Relaxed structures from a DFT study of CH3CH2CH2 adsorbed on Al-terminated Al3Ta(110)

They can include metastable forms and reference structures, such as a clean host or a free molecule. Learned potentials proposed many of the starting structures, and made any amorphous part.

A slab (Al66C3H7Ta18), relaxed in rev-vdW-DF2 with the first 48 atoms held:
94
Lattice="10.8783 0 0 -2.7196 12.8247 0 0 0 25" pbc="T T F"
Al 1.36 2.138 6
Al 4.079 2.138 6
Al 6.799 2.138 6
Al 9.518 2.138 6
Al -1.36 6.412 6
Al 1.36 6.412 6
Al 4.079 6.412 6
Al 6.799 6.412 6
Al -1.36 10.687 6
Al 1.36 10.687 6
Al 4.079 10.687 6
Al 6.799 10.687 6
Al 0 0 7.36
Ta 2.72 0 7.36
Al 5.439 0 7.36
Ta 8.159 0 7.36
Ta 0 4.275 7.36
Al 2.72 4.275 7.36
Ta 5.439 4.275 7.36
Al 8.159 4.275 7.36
Al 0 8.55 7.36
Ta 2.72 8.55 7.36
Al 5.439 8.55 7.36
Ta 8.159 8.55 7.36
Al 1.36 2.138 8.72
Al 4.079 2.138 8.72
Al 6.799 2.138 8.72
Al 9.518 2.138 8.72
Al -1.36 6.412 8.72
Al 1.36 6.412 8.72
Al 4.079 6.412 8.72
Al 6.799 6.412 8.72
Al -1.36 10.687 8.72
Al 1.36 10.687 8.72
Al 4.079 10.687 8.72
Al 6.799 10.687 8.72
Ta 0 0 10.079
Al 2.72 0 10.079
Ta 5.439 0 10.079
Al 8.159 0 10.079
Al 0 4.275 10.079
Ta 2.72 4.275 10.079
Al 5.439 4.275 10.079
Ta 8.159 4.275 10.079
Ta 0 8.55 10.079
Al 2.72 8.55 10.079
Ta 5.439 8.55 10.079
Al 8.159 8.55 10.079
Al 1.362 2.142 11.41
Al 4.084 2.136 11.413
Al 6.799 2.132 11.413
Al 9.521 2.139 11.414
Al 1.357 6.412 11.415
Al 4.079 6.419 11.412
Al 6.794 6.414 11.412
Al 9.516 6.408 11.41
Al -1.359 10.687 11.409
Al 1.362 10.682 11.389
Al 6.797 10.693 11.394
Al 4.079 10.689 11.492
Ta 8.18 -0.001 12.771
Ta 0 4.275 12.789
Ta 5.439 4.274 12.797
Ta 8.15 8.55 12.786
Ta 2.699 8.556 12.775
Ta 0.009 12.822 12.787
Al 0.013 0.01 12.988
Al 2.719 4.278 13.003
Al 8.159 4.272 13.003
Al -0.014 8.536 12.985
Al 5.415 8.605 13.027
Al 2.743 12.777 13.008
Al 4.086 2.131 14.048
Al 9.52 2.127 14.049
Al 4.068 6.428 14.049
Al 6.79 6.42 14.045
Al -1.363 10.687 14.047
Al 1.342 10.654 14.007
Al 6.814 10.716 14.016
Al 1.364 2.137 14.051
Al 6.81 2.121 14.052
Al 1.361 6.426 14.052
Al 9.515 6.413 14.052
Al 4.087 10.708 14.365
H 5.3 8.426 16.163
C 3.912 10.855 16.378
H 3.064 11.546 16.553
H 2.879 8.965 16.672
H 4.805 11.382 16.765
C 3.699 9.543 17.139
C 4.957 8.678 17.183
H 4.788 7.734 17.723
H 5.785 9.21 17.68
H 3.372 9.747 18.175

A slab (Al66C3H7Ta18), relaxed in rev-vdW-DF2 with the first 48 atoms held:
94
Lattice="10.8783 0 0 -2.7196 12.8247 0 0 0 25" pbc="T T F"
Al 1.36 2.138 6
Al 4.079 2.138 6
Al 6.799 2.138 6
Al 9.518 2.138 6
Al -1.36 6.412 6
Al 1.36 6.412 6
Al 4.079 6.412 6
Al 6.799 6.412 6
Al -1.36 10.687 6
Al 1.36 10.687 6
Al 4.079 10.687 6
Al 6.799 10.687 6
Al 0 0 7.36
Ta 2.72 0 7.36
Al 5.439 0 7.36
Ta 8.159 0 7.36
Ta 0 4.275 7.36
Al 2.72 4.275 7.36
Ta 5.439 4.275 7.36
Al 8.159 4.275 7.36
Al 0 8.55 7.36
Ta 2.72 8.55 7.36
Al 5.439 8.55 7.36
Ta 8.159 8.55 7.36
Al 1.36 2.138 8.72
Al 4.079 2.138 8.72
Al 6.799 2.138 8.72
Al 9.518 2.138 8.72
Al -1.36 6.412 8.72
Al 1.36 6.412 8.72
Al 4.079 6.412 8.72
Al 6.799 6.412 8.72
Al -1.36 10.687 8.72
Al 1.36 10.687 8.72
Al 4.079 10.687 8.72
Al 6.799 10.687 8.72
Ta 0 0 10.079
Al 2.72 0 10.079
Ta 5.439 0 10.079
Al 8.159 0 10.079
Al 0 4.275 10.079
Ta 2.72 4.275 10.079
Al 5.439 4.275 10.079
Ta 8.159 4.275 10.079
Ta 0 8.55 10.079
Al 2.72 8.55 10.079
Ta 5.439 8.55 10.079
Al 8.159 8.55 10.079
Al 1.36 2.144 11.414
Al 4.075 2.139 11.413
Al 6.797 2.133 11.41
Al 9.516 2.137 11.414
Al -1.357 6.407 11.391
Al 4.077 6.418 11.393
Al 6.799 6.412 11.409
Al -1.355 10.685 11.414
Al 1.36 10.681 11.412
Al 4.082 10.688 11.414
Al 6.802 10.692 11.41
Al 1.359 6.414 11.493
Ta 2.72 -0.001 12.797
Ta 8.16 0 12.789
Ta -0.02 4.279 12.774
Ta 5.432 4.277 12.784
Ta 2.742 8.548 12.771
Ta 8.168 8.548 12.787
Al 0.001 0.004 13.003
Al 2.697 4.329 13.024
Al 8.146 4.263 12.985
Al 0.025 8.498 13.016
Al 5.453 8.561 12.987
Al 2.72 12.822 13.004
Al 4.072 2.146 14.047
Al 4.096 6.446 14.015
Al 6.797 6.41 14.046
Al 9.5 6.382 14.01
Al -1.352 10.68 14.047
Al 4.081 10.676 14.049
Al 6.795 2.139 14.052
Al 9.52 2.15 14.05
Al 1.352 2.154 14.052
Al 1.371 10.67 14.051
Al 6.803 10.687 14.052
Al 1.358 6.411 14.369
H 3.11 4.436 16.185
C 1.311 6.594 16.384
H 0.969 7.633 16.556
H 3.446 6.914 16.661
H 0.521 5.932 16.785
C 2.621 6.34 17.138
C 2.997 4.861 17.197
H 2.212 4.282 17.708
H 3.945 4.699 17.732
H 2.56 6.736 18.169

A slab (Al66C3H7Ta18), relaxed in rev-vdW-DF2 with the first 48 atoms held:
94
Lattice="10.8783 0 0 -2.7196 12.8247 0 0 0 25" pbc="T T F"
Al 1.36 2.138 6
Al 4.079 2.138 6
Al 6.799 2.138 6
Al 9.518 2.138 6
Al -1.36 6.412 6
Al 1.36 6.412 6
Al 4.079 6.412 6
Al 6.799 6.412 6
Al -1.36 10.687 6
Al 1.36 10.687 6
Al 4.079 10.687 6
Al 6.799 10.687 6
Al 0 0 7.36
Ta 2.72 0 7.36
Al 5.439 0 7.36
Ta 8.159 0 7.36
Ta 0 4.275 7.36
Al 2.72 4.275 7.36
Ta 5.439 4.275 7.36
Al 8.159 4.275 7.36
Al 0 8.55 7.36
Ta 2.72 8.55 7.36
Al 5.439 8.55 7.36
Ta 8.159 8.55 7.36
Al 1.36 2.138 8.72
Al 4.079 2.138 8.72
Al 6.799 2.138 8.72
Al 9.518 2.138 8.72
Al -1.36 6.412 8.72
Al 1.36 6.412 8.72
Al 4.079 6.412 8.72
Al 6.799 6.412 8.72
Al -1.36 10.687 8.72
Al 1.36 10.687 8.72
Al 4.079 10.687 8.72
Al 6.799 10.687 8.72
Ta 0 0 10.079
Al 2.72 0 10.079
Ta 5.439 0 10.079
Al 8.159 0 10.079
Al 0 4.275 10.079
Ta 2.72 4.275 10.079
Al 5.439 4.275 10.079
Ta 8.159 4.275 10.079
Ta 0 8.55 10.079
Al 2.72 8.55 10.079
Ta 5.439 8.55 10.079
Al 8.159 8.55 10.079
Al 1.358 2.134 11.41
Al 4.077 2.136 11.414
Al 6.799 2.143 11.413
Al 9.514 2.139 11.413
Al 1.359 6.413 11.409
Al 4.082 6.407 11.394
Al 9.516 6.418 11.389
Al -1.357 10.688 11.415
Al 1.362 10.692 11.41
Al 4.084 10.686 11.413
Al 6.799 10.681 11.411
Al 6.8 6.411 11.492
Ta 2.72 0 12.789
Ta 8.159 0.001 12.797
Ta -0.009 4.278 12.787
Ta 5.418 4.276 12.771
Ta 8.18 8.544 12.775
Ta 2.729 8.55 12.786
Al 5.439 0.003 13.003
Al 2.707 4.265 12.988
Al 8.135 4.323 13.008
Al 5.464 8.495 13.027
Al 0.015 8.563 12.985
Al -2.719 12.822 13.003
Al 4.078 2.148 14.049
Al 9.512 2.144 14.049
Al -1.342 6.446 14.007
Al 1.363 6.413 14.047
Al 4.064 6.384 14.016
Al 4.088 10.68 14.045
Al 6.81 10.672 14.048
Al 1.356 2.138 14.052
Al 6.788 2.154 14.052
Al -1.361 10.674 14.052
Al 1.363 10.687 14.053
Al 6.792 6.394 14.366
H 5.657 8.718 16.163
C 6.965 6.248 16.379
H 7.79 5.527 16.552
H 8.06 8.104 16.67
H 6.056 5.751 16.769
C 7.223 7.553 17.139
C 5.992 8.456 17.183
H 5.148 7.949 17.68
H 6.188 9.395 17.724
H 7.544 7.338 18.175

A slab (Al66C3H7Ta18), relaxed in rev-vdW-DF2 with the first 48 atoms held:
94
Lattice="10.8783 0 0 -2.7196 12.8247 0 0 0 25" pbc="T T F"
Al 1.36 2.138 6
Al 4.079 2.138 6
Al 6.799 2.138 6
Al 9.518 2.138 6
Al -1.36 6.412 6
Al 1.36 6.412 6
Al 4.079 6.412 6
Al 6.799 6.412 6
Al -1.36 10.687 6
Al 1.36 10.687 6
Al 4.079 10.687 6
Al 6.799 10.687 6
Al 0 0 7.36
Ta 2.72 0 7.36
Al 5.439 0 7.36
Ta 8.159 0 7.36
Ta 0 4.275 7.36
Al 2.72 4.275 7.36
Ta 5.439 4.275 7.36
Al 8.159 4.275 7.36
Al 0 8.55 7.36
Ta 2.72 8.55 7.36
Al 5.439 8.55 7.36
Ta 8.159 8.55 7.36
Al 1.36 2.138 8.72
Al 4.079 2.138 8.72
Al 6.799 2.138 8.72
Al 9.518 2.138 8.72
Al -1.36 6.412 8.72
Al 1.36 6.412 8.72
Al 4.079 6.412 8.72
Al 6.799 6.412 8.72
Al -1.36 10.687 8.72
Al 1.36 10.687 8.72
Al 4.079 10.687 8.72
Al 6.799 10.687 8.72
Ta 0 0 10.079
Al 2.72 0 10.079
Ta 5.439 0 10.079
Al 8.159 0 10.079
Al 0 4.275 10.079
Ta 2.72 4.275 10.079
Al 5.439 4.275 10.079
Ta 8.159 4.275 10.079
Ta 0 8.55 10.079
Al 2.72 8.55 10.079
Ta 5.439 8.55 10.079
Al 8.159 8.55 10.079
Al 1.362 2.142 11.41
Al 4.084 2.135 11.414
Al 6.799 2.131 11.412
Al 9.521 2.138 11.414
Al 1.357 6.411 11.415
Al 4.08 6.419 11.413
Al 6.795 6.414 11.413
Al 9.516 6.408 11.41
Al -1.36 10.687 11.408
Al 1.362 10.682 11.391
Al 6.796 10.693 11.393
Al 4.079 10.689 11.493
Ta 0 4.275 12.789
Ta 5.439 4.274 12.797
Ta 2.699 8.554 12.774
Ta 8.151 8.552 12.784
Ta 0.009 12.823 12.787
Ta 5.461 12.823 12.771
Al 0.013 0.011 12.987
Al 2.72 4.278 13.003
Al 8.159 4.272 13.003
Al -0.014 8.538 12.985
Al 5.416 8.603 13.024
Al 2.745 12.772 13.016
Al 4.087 2.13 14.047
Al 9.52 2.126 14.049
Al 6.791 6.421 14.046
Al -1.362 10.685 14.045
Al 1.341 10.656 14.01
Al 6.815 10.72 14.016
Al 1.364 2.137 14.052
Al 6.81 2.12 14.05
Al 1.36 6.424 14.05
Al 4.07 6.428 14.051
Al 9.514 6.414 14.052
Al 4.076 10.685 14.37
H 5.72 8.617 16.164
C 4.043 10.87 16.386
H 3.77 11.929 16.555
H 6.195 11.062 16.667
H 3.214 10.261 16.792
C 5.336 10.534 17.137
C 5.627 9.035 17.182
H 4.808 8.495 17.683
H 6.562 8.813 17.718
H 5.296 10.923 18.171
